Relaxed structures from a DFT study of the Σ3 (111)[1-10] symmetric tilt grain boundary in fcc Au

They can include metastable forms and reference structures, such as a clean host or a free molecule. Learned potentials proposed many of the starting structures, and made any amorphous part.

One form of the boundary (Au12), relaxed in r2SCAN:
{"group": "P6_3/mmc", "cell": {"a": 2.916, "c": 28.616}, "sites": [["Au", "2a", 0, 0, 0], ["Au", "2b", 0, 0, 0.25], ["Au", "4f", "1/3", "2/3", 0.0832], ["Au", "4f", "1/3", "2/3", 0.6664]]}

The cleaved cell (Au12), relaxed in r2SCAN:
12
Lattice="2.9164 0 0 1.4582 2.5257 0 0 0 41.6163" pbc="T T F"
Au 1.484 0.014 7.681
Au 2.939 0.854 10.07
Au 1.476 1.694 12.445
Au 1.47 0.006 14.825
Au 2.92 0.843 17.219
Au 1.454 1.68 19.599
Au 2.904 2.518 22.009
Au 1.444 1.675 24.398
Au 2.902 0.833 26.791
Au 2.904 2.518 29.171
Au 1.449 1.678 31.546
Au 2.91 0.837 33.935

The cleaved cell (Au12), relaxed in r2SCAN:
12
Lattice="2.9164 0 0 1.4582 2.5257 0 0 0 41.6163" pbc="T T F"
Au 1.459 1.653 7.685
Au 2.917 2.494 10.071
Au 2.917 0.812 12.444
Au 1.459 1.659 14.821
Au 2.917 2.509 17.222
Au 1.459 1.678 19.609
Au 2.917 0.848 22.005
Au 1.459 0.017 24.383
Au 1.459 1.708 26.775
Au 2.917 0.871 29.151
Au 1.459 0.031 31.533
Au 2.917 0.871 33.932
